Relaxed surfaces of GaGeO2Sc2 (P-4m2)

Miller indices refer to the conventional cell with roughly a = 3.7 Å, c = 6.8 Å. A slab's termination, or an adsorbate's site, needn't be the most stable one. Unless it was free, the lattice is the bulk crystal's, which may come from another functional.

A (001) slab (2 Ga, 2 Ge, 4 O and 4 Sc atoms), relaxed in PBEsol with the first 5 atoms held:
12
Lattice="3.6925 0 0 0 3.6925 0 0 0 26.0438" pbc="T T F"
Ga 0 0 11.792
Ge 1.846 1.846 11.792
Sc 0 1.846 14.252
O 0 0 15.193
O 1.846 1.846 15.193
Sc 0 1.846 7.612
O 0 0 8.393
O 1.846 1.846 8.389
Sc 1.846 0 9.442
Sc 1.846 0 16.123
Ge 1.846 1.846 18.608
Ga 0 0 18.71

A (101) slab (5 Ga, 5 Ge, 10 O and 10 Sc atoms), relaxed in PBEsol with the first 12 atoms held:
30
Lattice="3.6925 0 0 0 7.7396 0 0 0 29.5034" pbc="T T F"
Sc 1.846 0.4 11.869
O 0 1.227 12.318
Ge 1.846 5.097 12.318
O 1.846 0.346 13.94
Ga 0 4.216 13.94
Sc 0 1.173 14.389
Sc 1.846 6.378 15.114
Ge 1.846 3.335 15.563
O 0 7.205 15.563
Ga 0 2.454 17.186
O 1.846 6.324 17.186
Sc 0 7.151 17.634
O 1.846 3.927 7.459
Ga 0 0.091 7.682
Sc 0 4.664 7.97
Sc 1.846 2.241 8.63
O 0 3.011 9.106
Ge 1.846 6.777 9.052
O 1.846 2.12 10.699
Ga 0 5.941 10.685
Sc 0 2.949 11.18
Sc 1.846 4.614 18.356
Ge 1.846 1.543 18.847
O 0 5.447 18.833
O 1.846 4.528 20.424
Ga 0 0.669 20.451
Sc 0 5.305 20.916
Sc 1.846 2.842 21.541
Ge 1.846 7.563 21.907
O 0 3.572 22.036

A (102) slab (5 Ga, 5 Ge, 10 O and 10 Sc atoms), relaxed in PBEsol with the first 10 atoms held:
30
Lattice="3.6925 0 0 0 10.0402 0 0 0 27.4079" pbc="T T F"
Sc 1.846 8.991 11.761
Sc 0 1.583 11.894
Ga 0 4.608 12.453
O 0 9.628 12.453
Ge 1.846 3.25 13.704
O 1.846 8.27 13.704
Sc 1.846 6.275 14.263
Sc 0 8.908 14.396
Ga 0 1.892 14.955
O 0 6.912 14.955
Ge 1.846 7.889 8.327
Ga 0 9.628 8.456
O 1.846 3.751 8.688
Sc 1.846 1.811 9.297
Sc 0 4.339 9.403
O 0 2.411 9.988
Ga 0 7.323 10.008
O 1.846 0.951 11.155
Ge 1.846 5.983 11.216
O 1.846 5.525 16.199
Ge 1.846 0.493 16.26
Sc 1.846 3.558 16.735
Sc 0 6.204 16.882
O 0 4.197 17.541
Ga 0 9.153 17.455
Ge 1.846 7.881 18.597
O 1.846 2.77 18.733
Sc 1.846 0.705 19.186
Sc 0 3.203 19.312
O 0 1.297 19.91

A (103) slab (12 Ga, 12 Ge, 24 O and 24 Sc atoms), relaxed in PBEsol with the first 24 atoms held:
72
Lattice="7.3851 0 0 0 12.9992 0 0 0 25.5268" pbc="T T F"
O 1.846 0.206 11.314
O 5.539 0.206 11.314
Ga 0 6.706 11.314
Ga 3.693 6.706 11.314
Sc 1.846 11.14 11.479
Sc 5.539 11.14 11.479
Sc 0 0.699 12.116
Sc 3.693 0.699 12.116
Ge 1.846 5.133 12.28
Ge 5.539 5.133 12.28
O 0 11.632 12.28
O 3.693 11.632 12.28
Ga 0 3.559 13.246
Ga 3.693 3.559 13.246
O 1.846 10.059 13.246
O 5.539 10.059 13.246
Sc 1.846 7.993 13.411
Sc 5.539 7.993 13.411
Sc 0 10.551 14.048
Sc 3.693 10.551 14.048
Ge 1.846 1.986 14.213
Ge 5.539 1.986 14.213
O 0 8.485 14.213
O 3.693 8.485 14.213
Ga 0.016 1.053 7.301
O 1.837 6.514 7.508
O 5.544 6.519 7.51
Sc 1.79 4.526 7.713
Sc 5.59 4.533 7.712
Ge 1.343 11.889 7.941
Ge 6.016 11.957 7.864
O 3.69 4.814 8.251
Sc 3.689 6.918 8.336
Sc 0 6.997 8.348
O 7.383 4.941 8.444
Ga 3.693 12.054 8.678
Ga 7.381 9.974 9.211
Ga 3.689 9.697 9.34
O 1.845 3.377 9.365
O 5.538 3.374 9.359
Sc 1.857 1.296 9.613
Sc 5.525 1.298 9.614
Sc 3.693 3.89 10.21
Sc 7.382 3.864 10.26
Ge 1.774 8.363 10.298
Ge 5.61 8.377 10.293
O 3.692 1.831 10.371
O 7.384 1.802 10.369
O 1.847 6.857 15.107
Ga 0.071 0.352 15.151
Ga 3.628 0.355 15.155
O 5.539 6.892 15.207
Sc 1.848 4.817 15.269
Sc 5.54 4.841 15.291
Sc 0.035 7.394 15.931
Sc 3.66 7.394 15.931
Ge 5.543 12.042 15.959
O 0.009 5.311 16.169
O 3.686 5.312 16.17
Ge 1.847 11.779 16.253
Ge 5.542 9.797 16.96
Sc 5.538 1.703 17.137
O 1.848 3.712 17.088
Sc 1.85 1.624 17.168
O 5.54 3.802 17.189
Ga 0.54 9.897 17.526
Ga 3.157 9.898 17.529
Sc 0.033 4.089 17.778
Sc 3.662 4.091 17.779
O 0.001 2.099 17.978
O 3.694 2.101 17.982
Ge 1.847 7.877 18.224

A (114) slab (8 Ga, 8 Ge, 16 O and 16 Sc atoms), relaxed in PBEsol:
48
Lattice="5.222 0 0 0 12.4638 0 0 0 25.0264" pbc="T T F"
O 2.641 1.913 7.516
Ga 4.975 7.99 7.544
Ge 2.378 8.579 7.461
Sc 1.333 0.421 7.551
O 0.109 1.97 7.613
Sc 1.412 3.39 7.95
Ga 2.685 6.212 8.376
O 5.191 12.077 8.795
Ge 0.064 5.835 8.893
O 2.589 12.153 8.924
Sc 3.946 1.36 8.971
Sc 3.82 10.507 8.991
Sc 1.323 8.368 10.299
Ge 2.672 3.728 10.418
Ga 0.031 3.78 10.448
O 5.198 9.95 10.382
Sc 1.245 11.594 10.45
O 2.58 10.02 10.501
Sc 4.011 6.112 11.746
O 2.662 7.696 11.701
Ge 5.2 1.456 11.758
Ga 2.596 1.552 11.759
O 0.054 7.752 11.803
Sc 3.937 9.337 11.934
Sc 1.326 3.988 13.093
O 2.665 5.572 13.223
O 0.051 5.628 13.325
Sc 1.4 7.212 13.281
Ga 5.207 11.772 13.267
Ge 2.589 11.868 13.269
O 5.191 3.304 14.526
Sc 3.856 1.73 14.577
O 2.587 3.374 14.645
Ga 2.642 9.544 14.578
Ge 0.061 9.596 14.608
Sc 3.934 4.956 14.727
Sc 1.209 2.817 16.036
O 5.2 1.171 16.102
Ge 2.675 7.489 16.133
Sc 1.335 11.964 16.055
O 2.58 1.247 16.232
Ga 0.074 7.112 16.651
Sc 4.023 9.934 17.077
O 2.72 11.354 17.413
Sc 3.944 0.44 17.476
Ga 2.364 5.334 17.483
O 0.03 11.411 17.511
Ge 4.989 4.745 17.566

A (001) slab (8 Ga, 8 Ge, 16 O and 16 Sc atoms), relaxed in PBEsol:
48
Lattice="5.222 0 0 0 10.4441 0 0 0 28.5039" pbc="T T F"
Ga 5.057 0.506 7.598
Ga 2.776 2.105 7.598
Ge 0.183 3.008 7.683
Ge 2.428 10.047 7.683
Sc 1.306 6.528 9.856
Sc 4.03 3.755 9.967
Sc 3.803 9.3 9.967
Sc 1.306 1.306 10.087
O 2.651 5.223 10.594
O 5.182 7.832 10.594
O 0.051 5.228 10.726
O 2.56 7.827 10.726
O 5.176 0.013 10.954
O 2.657 2.598 10.954
O 0.033 2.616 11.09
O 2.578 10.439 11.09
Sc 3.917 6.528 11.665
Sc 1.381 3.982 11.805
Sc 1.23 9.073 11.805
Sc 3.917 1.306 12.001
Ge 2.622 5.24 14.099
Ga 5.209 5.199 14.139
Ge 5.211 7.816 14.099
Ga 2.624 7.856 14.139
Ge 2.6 0.018 14.405
Ge 0.011 2.593 14.405
Ga 2.598 2.634 14.364
Ga 0.013 10.421 14.364
Sc 1.306 6.528 16.503
Sc 3.992 3.851 16.699
Sc 3.841 9.204 16.699
Sc 1.306 1.306 16.839
O 2.644 5.217 17.414
O 5.189 7.838 17.414
O 0.046 5.235 17.55
O 2.565 7.82 17.55
O 5.171 0.006 17.778
O 2.662 2.605 17.778
O 2.571 0.001 17.91
O 0.04 2.61 17.91
Sc 3.917 6.528 18.417
Sc 1.419 4.078 18.537
Sc 1.192 8.977 18.537
Sc 3.917 1.306 18.648
Ge 2.794 4.825 20.821
Ge 5.039 8.23 20.821
Ga 0.165 5.728 20.906
Ga 2.446 7.327 20.906
